Relaxed structures: CoRh3Bi4P4

Biaxial strain was applied to CoRh3Bi4P4 in the (100) plane. Positive strain is tensile. Indices refer to the conventional cell of the ordered crystal (P1). The atoms and the rest of the lattice relaxed, so that the only stress is the imposed one.

CoRh3Bi4P4 (P1), relaxed in PBEsol (VASP):
12
Lattice="2.5846 -5.7611 0 0.0003 -0.0018 6.2241 -6.2942 0.0031 -0.0004" pbc="T T T"
Co -0.759 -1.095 0.16
Bi -0.521 -3.725 0.774
P -4.956 -0.863 0.884
P -1.719 -0.83 2.144
Bi -3.667 -3.787 2.339
Rh -3.907 -1.129 2.946
Rh 0.209 -4.642 3.261
Bi -0.051 -1.96 3.928
P -1.967 -4.933 4.011
P 1.174 -4.994 5.355
Bi -3.143 -1.953 5.458
Rh -2.951 -4.649 6.081

CoRh3Bi4P4 (P1), -1% biaxial strain in the (100) plane, relaxed in r2SCAN (VASP):
12
Lattice="2.5573 -5.7525 -0.0032 -0.0007 0.0013 6.2958 -6.2694 -0.0156 0.0006" pbc="T T T"
Co -0.765 -1.1 0.163
Bi -0.526 -3.73 0.783
P -4.931 -0.88 0.884
P -1.71 -0.841 2.183
Bi -3.66 -3.798 2.36
Rh -3.903 -1.142 2.982
Rh 0.198 -4.636 3.295
P -1.981 -4.93 4.048
Bi -0.059 -1.96 3.97
P 1.15 -4.979 5.423
Bi -3.141 -1.956 5.518
Rh -2.948 -4.649 6.15

CoRh3Bi4P4 (P1), -1% biaxial strain in the (100) plane, relaxed in PBEsol (VASP):
12
Lattice="2.5593 -5.7035 -0.0029 -0.0022 0.0003 6.2594 -6.2323 0.0032 0.0021" pbc="T T T"
Co -0.757 -1.087 0.159
Bi -0.506 -3.686 0.784
P -4.904 -0.864 0.898
P -1.701 -0.828 2.147
Bi -3.62 -3.752 2.344
Rh -3.875 -1.12 2.965
Rh 0.211 -4.591 3.277
P -1.952 -4.875 4.043
Bi -0.062 -1.938 3.955
P 1.156 -4.933 5.377
Bi -3.122 -1.929 5.484
Rh -2.918 -4.598 6.117

CoRh3Bi4P4 (P1), -2% biaxial strain in the (100) plane, relaxed in r2SCAN (VASP):
12
Lattice="2.5315 -5.6943 -0.0057 -0.0033 0.0029 6.331 -6.206 -0.0154 0.0032" pbc="T T T"
Co -0.762 -1.092 0.163
Bi -0.511 -3.69 0.792
P -4.878 -0.88 0.898
P -1.692 -0.839 2.187
Bi -3.614 -3.762 2.367
Rh -3.869 -1.132 3.001
Rh 0.199 -4.586 3.312
Bi -0.07 -1.938 3.997
P -1.966 -4.872 4.079
P 1.131 -4.919 5.444
Bi -3.118 -1.932 5.545
Rh -2.917 -4.599 6.185

CoRh3Bi4P4 (P1), -2% biaxial strain in the (100) plane, relaxed in PBEsol (VASP):
12
Lattice="2.5334 -5.6459 -0.0058 -0.0048 0.0025 6.2979 -6.1693 0.0031 0.0046" pbc="T T T"
Co -0.756 -1.079 0.158
Bi -0.49 -3.648 0.793
P -4.853 -0.865 0.914
P -1.684 -0.827 2.15
Bi -3.572 -3.717 2.352
Rh -3.844 -1.11 2.987
Rh 0.214 -4.541 3.294
Bi -0.075 -1.914 3.983
P -1.936 -4.816 4.078
P 1.139 -4.873 5.399
Bi -3.103 -1.904 5.514
Rh -2.885 -4.548 6.156

CoRh3Bi4P4 (P1), -3% biaxial strain in the (100) plane, relaxed in r2SCAN (VASP):
12
Lattice="2.5056 -5.6362 -0.0083 -0.0059 0.0049 6.3687 -6.1427 -0.0153 0.0057" pbc="T T T"
Co -0.761 -1.082 0.164
Bi -0.496 -3.651 0.802
P -4.827 -0.881 0.913
P -1.674 -0.837 2.19
Bi -3.566 -3.727 2.374
Rh -3.837 -1.122 3.02
Rh 0.202 -4.536 3.331
Bi -0.081 -1.914 4.025
P -1.95 -4.814 4.114
P 1.114 -4.859 5.468
Bi -3.097 -1.907 5.574
Rh -2.884 -4.549 6.223

CoRh3Bi4P4 (P1), -3% biaxial strain in the (100) plane, relaxed in PBEsol (VASP):
12
Lattice="2.5076 -5.5883 -0.0088 -0.0076 0.0047 6.3393 -6.1064 0.0031 0.0073" pbc="T T T"
Co -0.756 -1.069 0.159
Bi -0.472 -3.611 0.803
P -4.803 -0.866 0.931
P -1.669 -0.825 2.153
Bi -3.522 -3.683 2.361
Rh -3.814 -1.1 3.008
Rh 0.218 -4.492 3.314
Bi -0.089 -1.89 4.014
P -1.918 -4.757 4.116
P 1.123 -4.812 5.424
Bi -3.085 -1.879 5.546
Rh -2.851 -4.499 6.198

CoRh3Bi4P4 (P1), -3% biaxial strain in the (100) plane, other dimensions held, relaxed in r2SCAN (VASP):
12
Lattice="2.5057 -5.6362 -0.0006 0.0012 -0.0007 6.263 -6.1427 -0.0153 -0.0013" pbc="T T T"
Co -0.755 -1.088 0.155
Bi -0.504 -3.65 0.79
P -4.826 -0.879 0.888
P -1.666 -0.839 2.157
Bi -3.572 -3.726 2.338
Rh -3.828 -1.126 2.969
Rh 0.201 -4.536 3.277
P -1.948 -4.818 4.039
Bi -0.069 -1.917 3.963
P 1.118 -4.868 5.387
Bi -3.083 -1.915 5.48
Rh -2.883 -4.552 6.123

CoRh3Bi4P4 (P1), -3% biaxial strain in the (100) plane, other dimensions held, relaxed in PBEsol (VASP):
12
Lattice="2.5076 -5.5883 0 0.0001 -0.0017 6.2234 -6.1064 0.0031 -0.0002" pbc="T T T"
Co -0.748 -1.075 0.149
Bi -0.483 -3.609 0.79
P -4.8 -0.864 0.901
P -1.658 -0.827 2.121
Bi -3.531 -3.681 2.322
Rh -3.802 -1.105 2.952
Rh 0.215 -4.492 3.255
Bi -0.073 -1.895 3.945
P -1.918 -4.762 4.032
P 1.126 -4.823 5.339
Bi -3.068 -1.887 5.444
Rh -2.852 -4.501 6.088
